Relaxed structures: P63/mmc Ti3AlC2(0001) on Fm-3m MgO(100)

8 cells of Ti3AlC2(0001) on 7 of MgO(100), with [11-20] along [011]; the film is strained by −2.5% and −3.5% in the plane and +1.7% along its normal. The learned potential PET-MAD placed the film on the substrate, for up to three pairs of terminations. DFT then relaxed up to 6 Å on each side of the interface, with the rest of the substrate held and the rest of the film rigid, and the same atoms of each slab alone.

The interface (16 Al, 32 C, 63 Mg, 63 O and 48 Ti atoms), relaxed in r2SCAN+rVV10:
222
Lattice="2.9591 0 0 0 20.7135 0 0 0 50.4" pbc="T T F"
Mg 2.956 0 7.281
O 1.477 1.479 7.265
Mg 2.956 2.959 7.281
O 1.477 4.438 7.265
Mg 2.956 5.918 7.281
O 1.477 7.397 7.265
Mg 2.956 8.877 7.281
O 1.477 10.356 7.265
Mg 2.956 11.836 7.281
O 1.477 13.316 7.265
Mg 2.956 14.795 7.281
O 1.477 16.275 7.265
Mg 2.956 17.754 7.281
O 1.477 19.234 7.265
O 2.956 0 9.388
Mg 1.477 1.479 9.369
O 2.956 2.958 9.388
Mg 1.477 4.439 9.369
O 2.956 5.918 9.388
Mg 1.477 7.397 9.369
O 2.956 8.877 9.388
Mg 1.477 10.357 9.369
O 2.956 11.836 9.388
Mg 1.477 13.316 9.369
O 2.956 14.795 9.388
Mg 1.477 16.275 9.369
O 2.956 17.754 9.388
Mg 1.477 19.234 9.369
Mg 2.957 0 11.464
O 1.478 1.479 11.481
Mg 2.957 2.959 11.464
O 1.478 4.438 11.481
Mg 2.957 5.918 11.464
O 1.478 7.397 11.481
Mg 2.957 8.877 11.464
O 1.478 10.356 11.481
Mg 2.957 11.836 11.464
O 1.478 13.315 11.481
Mg 2.957 14.795 11.464
O 1.478 16.274 11.481
Mg 2.957 17.754 11.464
O 1.478 19.233 11.481
O 0 0 13.564
Mg 1.48 1.48 13.564
O 0 2.959 13.564
Mg 1.48 4.439 13.564
O 0 5.918 13.564
Mg 1.48 7.398 13.564
O 0 8.877 13.564
Mg 1.48 10.357 13.564
O 0 11.836 13.564
Mg 1.48 13.316 13.564
O 0 14.795 13.564
Mg 1.48 16.275 13.564
O 0 17.754 13.564
Mg 1.48 19.234 13.564
Mg 0 0 15.656
O 1.48 1.48 15.656
Mg 0 2.959 15.656
O 1.48 4.439 15.656
Mg 0 5.918 15.656
O 1.48 7.398 15.656
Mg 0 8.877 15.656
O 1.48 10.357 15.656
Mg 0 11.836 15.656
O 1.48 13.316 15.656
Mg 0 14.795 15.656
O 1.48 16.275 15.656
Mg 0 17.754 15.656
O 1.48 19.234 15.656
O 0 0 17.748
Mg 1.48 1.48 17.748
O 0 2.959 17.748
Mg 1.48 4.439 17.748
O 0 5.918 17.748
Mg 1.48 7.398 17.748
O 0 8.877 17.748
Mg 1.48 10.357 17.748
O 0 11.836 17.748
Mg 1.48 13.316 17.748
O 0 14.795 17.748
Mg 1.48 16.275 17.748
O 0 17.754 17.748
Mg 1.48 19.234 17.748
O 1.48 1.453 19.813
Mg 0 2.912 19.84
O 1.48 13.316 19.831
Mg 0.001 14.803 19.838
O 1.48 16.273 19.827
Mg 0.001 17.745 19.831
O 1.48 19.212 19.82
Mg 0 20.677 19.826
O 1.48 4.447 19.865
Mg 0 5.893 19.865
O 1.48 7.394 19.893
Mg 0.001 8.886 19.871
O 1.48 10.325 19.891
Mg 0.001 11.861 19.865
Mg 1.48 1.385 21.906
O 0.001 2.871 21.881
O 0.001 11.88 21.923
O 0.001 14.828 21.916
Mg 1.481 16.282 21.925
O 0.001 17.745 21.923
Mg 1.48 19.2 21.928
O 0.001 20.638 21.897
Mg 1.48 4.322 21.953
Mg 1.481 7.37 21.95
Mg 1.481 10.434 22.008
Mg 1.481 13.365 21.953
O 0.001 5.921 22.08
O 0.001 8.818 22.141
O 1.48 4.162 23.949
O 1.481 1.292 23.955
Mg 0.001 2.676 24.038
O 1.482 10.577 24.012
O 1.481 13.458 24.042
O 1.481 16.323 24.038
Mg 0.001 17.719 24.033
Mg 0.002 12.014 24.118
Mg 0.002 14.904 24.064
O 1.48 19.163 24.101
Mg 0.001 20.618 24.066
Mg 0.001 5.444 24.223
Mg 0.003 9.234 24.253
O 1.485 8.254 25.422
Ti 1.486 16.375 26.637
Ti 1.486 0.993 26.672
Ti 0.008 19.061 26.734
Ti 1.486 6.139 26.811
Ti 1.486 11.161 26.796
Ti 0.007 13.748 26.796
Ti 0.008 3.557 26.872
Ti 0.007 8.606 26.867
C 1.486 14.674 27.815
C 0.007 17.281 27.773
C 1.487 19.917 27.796
C 0.007 1.79 27.865
C 1.487 4.395 27.912
C 0.007 6.951 27.936
C 0.007 12.065 27.898
C 1.486 9.522 27.965
Ti 0.007 15.569 29.143
Ti 1.487 18.145 29.14
Ti 0.007 0.047 29.151
Ti 1.487 2.625 29.2
Ti 0.007 5.23 29.225
Ti 1.486 7.809 29.239
Ti 0.007 10.386 29.213
Ti 1.486 12.965 29.195
C 1.487 0.895 30.475
C 0.007 3.49 30.496
C 1.487 6.079 30.509
C 0.007 8.667 30.512
C 1.486 11.257 30.506
C 0.007 13.848 30.482
C 1.487 16.434 30.457
C 0.007 19.022 30.461
Ti 0.007 1.766 31.593
Ti 1.487 4.356 31.593
Ti 0.007 6.945 31.593
Ti 1.487 9.534 31.593
Ti 0.007 12.123 31.593
Ti 1.487 14.712 31.593
Ti 0.007 17.301 31.593
Ti 1.487 19.891 31.593
Al 0.005 0.043 33.894
Al 1.484 2.632 33.894
Al 0.005 5.222 33.894
Al 1.484 7.811 33.894
Al 0.005 10.4 33.894
Al 1.484 12.989 33.894
Al 0.005 15.578 33.894
Al 1.484 18.168 33.894
Ti 0.004 1.767 36.194
Ti 1.484 4.356 36.194
Ti 0.004 6.946 36.194
Ti 1.484 9.535 36.194
Ti 0.004 12.124 36.194
Ti 1.484 14.713 36.194
Ti 0.004 17.302 36.194
Ti 1.484 19.892 36.194
C 1.483 0.901 37.312
C 0.003 3.49 37.312
C 1.483 6.079 37.312
C 0.003 8.669 37.312
C 1.483 11.258 37.312
C 0.003 13.847 37.312
C 1.483 16.436 37.312
C 0.003 19.026 37.312
Ti 0 0.037 38.616
Ti 1.48 2.627 38.616
Ti 0 5.216 38.616
Ti 1.48 7.805 38.616
Ti 0 10.394 38.616
Ti 1.48 12.983 38.616
Ti 0 15.572 38.616
Ti 1.48 18.162 38.616
C 0.001 1.761 39.916
C 1.481 4.35 39.916
C 0.001 6.939 39.916
C 1.481 9.528 39.916
C 0.001 12.118 39.916
C 1.481 14.707 39.916
C 0.001 17.296 39.916
C 1.481 19.885 39.916
Ti 1.481 0.897 41.038
Ti 0.002 3.486 41.038
Ti 1.481 6.075 41.038
Ti 0.002 8.664 41.038
Ti 1.481 11.254 41.038
Ti 0.002 13.843 41.038
Ti 1.481 16.432 41.038
Ti 0.002 19.021 41.038
Al 0.007 0.027 43.303
Al 1.487 2.616 43.303
Al 0.007 5.205 43.303
Al 1.487 7.794 43.303
Al 0.007 10.384 43.303
Al 1.487 12.973 43.303
Al 0.007 15.562 43.303
Al 1.487 18.151 43.303

The strained slab of P63/mmc Ti3AlC2(0001) alone (16 Al, 32 C and 48 Ti atoms), relaxed in r2SCAN+rVV10:
96
Lattice="2.9591 0 0 0 20.7135 0 0 0 30.24" pbc="T T F"
Ti 1.5 0.672 6.888
Ti 0.021 3.261 6.888
Ti 1.5 5.851 6.888
Ti 0.021 8.44 6.888
Ti 1.5 11.029 6.888
Ti 0.021 13.618 6.888
Ti 1.5 16.207 6.888
Ti 0.021 18.796 6.888
C 0.021 1.536 7.963
C 1.5 4.125 7.963
C 0.021 6.715 7.963
C 1.5 9.304 7.963
C 0.021 11.893 7.963
C 1.5 14.482 7.963
C 0.021 17.071 7.963
C 1.5 19.661 7.963
Ti 1.5 2.4 9.289
Ti 0.021 4.989 9.289
Ti 1.5 7.578 9.289
Ti 0.021 10.168 9.289
Ti 1.5 12.757 9.289
Ti 0.021 15.346 9.289
Ti 1.5 17.935 9.289
Ti 0.021 20.524 9.289
C 1.5 0.676 10.588
C 0.021 3.265 10.588
C 1.5 5.854 10.588
C 0.021 8.443 10.588
C 1.5 11.033 10.588
C 0.021 13.622 10.588
C 1.5 16.211 10.588
C 0.021 18.8 10.588
Ti 0.021 1.542 11.69
Ti 1.5 4.131 11.69
Ti 0.021 6.72 11.69
Ti 1.5 9.309 11.69
Ti 0.021 11.899 11.69
Ti 1.5 14.488 11.69
Ti 0.021 17.077 11.69
Ti 1.5 19.666 11.69
Al 1.498 2.408 13.991
Al 0.018 4.997 13.991
Al 1.498 7.586 13.991
Al 0.018 10.176 13.991
Al 1.498 12.765 13.991
Al 0.018 15.354 13.991
Al 1.498 17.943 13.991
Al 0.018 20.532 13.991
Ti 0.018 1.543 16.291
Ti 1.497 4.132 16.291
Ti 0.018 6.721 16.291
Ti 1.497 9.31 16.291
Ti 0.018 11.899 16.291
Ti 1.497 14.489 16.291
Ti 0.018 17.078 16.291
Ti 1.497 19.667 16.291
C 1.496 0.677 17.409
C 0.017 3.266 17.409
C 1.496 5.855 17.409
C 0.017 8.444 17.409
C 1.496 11.034 17.409
C 0.017 13.623 17.409
C 1.496 16.212 17.409
C 0.017 18.801 17.409
Ti 1.493 2.402 18.713
Ti 0.014 4.991 18.713
Ti 1.493 7.581 18.713
Ti 0.014 10.17 18.713
Ti 1.493 12.759 18.713
Ti 0.014 15.348 18.713
Ti 1.493 17.937 18.713
Ti 0.014 20.526 18.713
C 0.015 1.536 20.013
C 1.494 4.126 20.013
C 0.015 6.715 20.013
C 1.494 9.304 20.013
C 0.015 11.893 20.013
C 1.494 14.482 20.013
C 0.015 17.072 20.013
C 1.494 19.661 20.013
Ti 1.495 0.672 21.134
Ti 0.015 3.262 21.134
Ti 1.495 5.851 21.134
Ti 0.015 8.44 21.134
Ti 1.495 11.029 21.134
Ti 0.015 13.618 21.134
Ti 1.495 16.208 21.134
Ti 0.015 18.797 21.134
Al 1.5 2.392 23.4
Al 0.021 4.981 23.4
Al 1.5 7.57 23.4
Al 0.021 10.159 23.4
Al 1.5 12.748 23.4
Al 0.021 15.338 23.4
Al 1.5 17.927 23.4
Al 0.021 20.516 23.4

The interface (16 Al, 32 C, 63 Mg, 63 O and 48 Ti atoms), relaxed in r2SCAN+rVV10:
222
Lattice="2.9591 0 0 0 20.7135 0 0 0 50.4" pbc="T T F"
Mg 2.956 0 7.168
O 1.477 1.479 7.152
Mg 2.956 2.959 7.168
O 1.477 4.438 7.152
Mg 2.956 5.918 7.168
O 1.477 7.397 7.152
Mg 2.956 8.877 7.168
O 1.477 10.356 7.152
Mg 2.956 11.836 7.168
O 1.477 13.316 7.152
Mg 2.956 14.795 7.168
O 1.477 16.275 7.152
Mg 2.956 17.754 7.168
O 1.477 19.234 7.152
O 2.956 0 9.275
Mg 1.477 1.479 9.256
O 2.956 2.958 9.275
Mg 1.477 4.439 9.256
O 2.956 5.918 9.275
Mg 1.477 7.397 9.256
O 2.956 8.877 9.275
Mg 1.477 10.357 9.256
O 2.956 11.836 9.275
Mg 1.477 13.316 9.256
O 2.956 14.795 9.275
Mg 1.477 16.275 9.256
O 2.956 17.754 9.275
Mg 1.477 19.234 9.256
Mg 2.957 0 11.351
O 1.478 1.479 11.368
Mg 2.957 2.959 11.351
O 1.478 4.438 11.368
Mg 2.957 5.918 11.351
O 1.478 7.397 11.368
Mg 2.957 8.877 11.351
O 1.478 10.356 11.368
Mg 2.957 11.836 11.351
O 1.478 13.315 11.368
Mg 2.957 14.795 11.351
O 1.478 16.274 11.368
Mg 2.957 17.754 11.351
O 1.478 19.233 11.368
O 0 0 13.451
Mg 1.48 1.48 13.451
O 0 2.959 13.451
Mg 1.48 4.439 13.451
O 0 5.918 13.451
Mg 1.48 7.398 13.451
O 0 8.877 13.451
Mg 1.48 10.357 13.451
O 0 11.836 13.451
Mg 1.48 13.316 13.451
O 0 14.795 13.451
Mg 1.48 16.275 13.451
O 0 17.754 13.451
Mg 1.48 19.234 13.451
Mg 0 0 15.543
O 1.48 1.48 15.543
Mg 0 2.959 15.543
O 1.48 4.439 15.543
Mg 0 5.918 15.543
O 1.48 7.398 15.543
Mg 0 8.877 15.543
O 1.48 10.357 15.543
Mg 0 11.836 15.543
O 1.48 13.316 15.543
Mg 0 14.795 15.543
O 1.48 16.275 15.543
Mg 0 17.754 15.543
O 1.48 19.234 15.543
O 0 0 17.636
Mg 1.48 1.48 17.636
O 0 2.959 17.636
Mg 1.48 4.439 17.636
O 0 5.918 17.636
Mg 1.48 7.398 17.636
O 0 8.877 17.636
Mg 1.48 10.357 17.636
O 0 11.836 17.636
Mg 1.48 13.316 17.636
O 0 14.795 17.636
Mg 1.48 16.275 17.636
O 0 17.754 17.636
Mg 1.48 19.234 17.636
Mg 0 0 19.723
O 1.48 1.491 19.711
Mg 0 2.959 19.734
O 1.48 4.475 19.744
Mg 0 5.918 19.736
O 1.48 7.412 19.742
Mg 0 8.879 19.742
Mg 0 11.84 19.743
O 1.48 13.303 19.741
Mg 0 14.796 19.736
O 1.48 16.241 19.739
Mg 0 17.754 19.731
O 1.48 19.224 19.71
O 1.48 10.356 19.769
O 0 0 21.778
Mg 1.48 1.482 21.807
O 0 2.982 21.792
Mg 1.48 7.405 21.812
Mg 1.48 13.313 21.819
Mg 1.48 16.28 21.844
O 0 17.733 21.787
Mg 1.48 19.229 21.805
Mg 1.48 4.437 21.851
O 0.001 5.994 21.907
O 0.001 8.844 21.899
Mg 1.48 10.363 21.87
O 0.001 11.872 21.89
O 0.001 14.728 21.897
O 1.48 1.482 23.858
Mg 0.001 2.933 23.92
O 1.48 4.447 23.874
O 1.481 10.366 23.871
O 1.48 16.273 23.871
Mg 0.001 17.773 23.917
O 1.48 19.225 23.856
Mg 0 20.71 23.88
Mg 0.001 8.956 24.045
Mg 0.001 11.783 24.047
Mg 0.001 14.871 24.036
Mg 0.001 5.843 24.055
O 1.482 7.46 24.422
O 1.482 13.274 24.373
Al 1.485 7.518 26.45
Al 1.484 13.108 26.447
Al 0.011 10.343 26.834
Al 1.488 2.55 26.926
Al 0.009 5.02 26.939
Al 0.009 15.631 26.913
Al 1.488 18.225 26.896
Al 0.009 0.015 26.998
Ti 0.009 6.883 29.035
Ti 1.489 9.471 29.048
Ti 0.009 12.102 29.002
Ti 1.488 4.285 29.145
Ti 1.488 14.679 29.085
Ti 0.009 17.274 29.126
Ti 0.009 1.718 29.159
Ti 1.489 19.846 29.162
C 1.488 11.217 30.141
C 1.488 6.041 30.192
C 0.009 8.613 30.169
C 0.009 13.799 30.188
C 1.489 16.39 30.224
C 1.489 0.856 30.262
C 0.009 3.441 30.26
C 0.009 18.98 30.259
Ti 1.489 2.582 31.537
Ti 0.009 5.182 31.512
Ti 1.489 7.76 31.485
Ti 0.009 10.351 31.475
Ti 1.488 12.929 31.481
Ti 0.009 15.518 31.509
Ti 1.489 18.109 31.529
Ti 0.009 20.704 31.537
C 0.009 1.715 32.81
C 1.488 4.304 32.81
C 0.009 6.893 32.81
C 1.488 9.482 32.81
C 0.009 12.072 32.81
C 1.488 14.661 32.81
C 0.009 17.25 32.81
C 1.488 19.839 32.81
Ti 1.489 0.851 33.926
Ti 0.01 3.44 33.926
Ti 1.489 6.029 33.926
Ti 0.01 8.619 33.926
Ti 1.489 11.208 33.926
Ti 0.01 13.797 33.926
Ti 1.489 16.386 33.926
Ti 0.01 18.975 33.926
Al 1.491 2.575 36.228
Al 0.012 5.164 36.228
Al 1.491 7.753 36.228
Al 0.012 10.343 36.228
Al 1.491 12.932 36.228
Al 0.012 15.521 36.228
Al 1.491 18.11 36.228
Al 0.012 20.699 36.228
Ti 1.493 0.851 38.528
Ti 0.014 3.44 38.528
Ti 1.493 6.029 38.528
Ti 0.014 8.619 38.528
Ti 1.493 11.208 38.528
Ti 0.014 13.797 38.528
Ti 1.493 16.386 38.528
Ti 0.014 18.975 38.528
C 0.014 1.716 39.64
C 1.494 4.306 39.64
C 0.014 6.895 39.64
C 1.494 9.484 39.64
C 0.014 12.073 39.64
C 1.494 14.662 39.64
C 0.014 17.252 39.64
C 1.494 19.841 39.64
Ti 1.493 2.582 40.941
Ti 0.014 5.171 40.941
Ti 1.493 7.76 40.941
Ti 0.014 10.349 40.941
Ti 1.493 12.938 40.941
Ti 0.014 15.527 40.941
Ti 1.493 18.117 40.941
Ti 0.014 20.706 40.941
C 1.493 0.855 42.272
C 0.013 3.444 42.272
C 1.493 6.033 42.272
C 0.013 8.622 42.272
C 1.493 11.212 42.272
C 0.013 13.801 42.272
C 1.493 16.39 42.272
C 0.013 18.979 42.272
Ti 0.013 1.721 43.379
Ti 1.492 4.31 43.379
Ti 0.013 6.899 43.379
Ti 1.492 9.489 43.379
Ti 0.013 12.078 43.379
Ti 1.492 14.667 43.379
Ti 0.013 17.256 43.379
Ti 1.492 19.845 43.379

The strained slab of P63/mmc Ti3AlC2(0001) alone (16 Al, 32 C and 48 Ti atoms), relaxed in r2SCAN+rVV10:
96
Lattice="2.9591 0 0 0 20.7135 0 0 0 30.24" pbc="T T F"
Al 0.013 0.018 6.854
Al 1.493 2.607 6.854
Al 0.013 5.197 6.854
Al 1.493 7.788 6.854
Al 0.013 10.375 6.854
Al 1.493 12.962 6.854
Al 0.013 15.552 6.854
Al 1.493 18.142 6.854
Ti 0.013 1.743 9.121
Ti 1.493 4.333 9.121
Ti 0.013 6.922 9.121
Ti 1.493 9.511 9.122
Ti 0.013 12.1 9.122
Ti 1.493 14.689 9.121
Ti 0.013 17.278 9.122
Ti 1.493 19.867 9.122
C 1.493 0.878 10.237
C 0.013 3.467 10.237
C 1.493 6.056 10.237
C 0.013 8.646 10.238
C 1.493 11.235 10.238
C 0.013 13.824 10.237
C 1.493 16.413 10.237
C 0.013 19.002 10.237
Ti 0.013 0.013 11.531
Ti 1.492 2.602 11.531
Ti 0.013 5.191 11.531
Ti 1.492 7.78 11.532
Ti 0.013 10.37 11.532
Ti 1.493 12.959 11.532
Ti 0.013 15.548 11.531
Ti 1.493 18.137 11.531
C 0.013 1.737 12.833
C 1.492 4.326 12.833
C 0.013 6.915 12.833
C 1.492 9.505 12.833
C 0.013 12.094 12.833
C 1.492 14.683 12.833
C 0.013 17.272 12.833
C 1.492 19.861 12.833
Ti 1.493 0.873 13.948
Ti 0.014 3.462 13.948
Ti 1.493 6.051 13.948
Ti 0.014 8.641 13.948
Ti 1.493 11.23 13.948
Ti 0.014 13.819 13.948
Ti 1.493 16.408 13.948
Ti 0.014 18.997 13.948
Al 0.016 0.008 16.25
Al 1.495 2.597 16.25
Al 0.016 5.186 16.25
Al 1.495 7.776 16.25
Al 0.016 10.365 16.25
Al 1.495 12.954 16.25
Al 0.016 15.543 16.25
Al 1.495 18.132 16.25
Ti 1.497 0.873 18.55
Ti 0.018 3.462 18.55
Ti 1.497 6.051 18.55
Ti 0.018 8.641 18.55
Ti 1.497 11.23 18.55
Ti 0.018 13.819 18.55
Ti 1.497 16.408 18.55
Ti 0.018 18.997 18.55
C 0.018 1.739 19.663
C 1.498 4.328 19.663
C 0.018 6.917 19.663
C 1.498 9.506 19.663
C 0.018 12.095 19.663
C 1.498 14.684 19.663
C 0.018 17.274 19.663
C 1.498 19.863 19.663
Ti 0.018 0.014 20.963
Ti 1.497 2.604 20.963
Ti 0.018 5.193 20.963
Ti 1.497 7.782 20.963
Ti 0.018 10.371 20.963
Ti 1.497 12.96 20.963
Ti 0.018 15.549 20.963
Ti 1.497 18.139 20.963
C 1.497 0.877 22.295
C 0.017 3.466 22.295
C 1.497 6.055 22.295
C 0.017 8.645 22.295
C 1.497 11.234 22.295
C 0.017 13.823 22.295
C 1.497 16.412 22.295
C 0.017 19.001 22.295
Ti 0.017 1.743 23.402
Ti 1.496 4.332 23.402
Ti 0.017 6.921 23.402
Ti 1.496 9.511 23.402
Ti 0.017 12.1 23.402
Ti 1.496 14.689 23.402
Ti 0.017 17.278 23.402
Ti 1.496 19.867 23.402
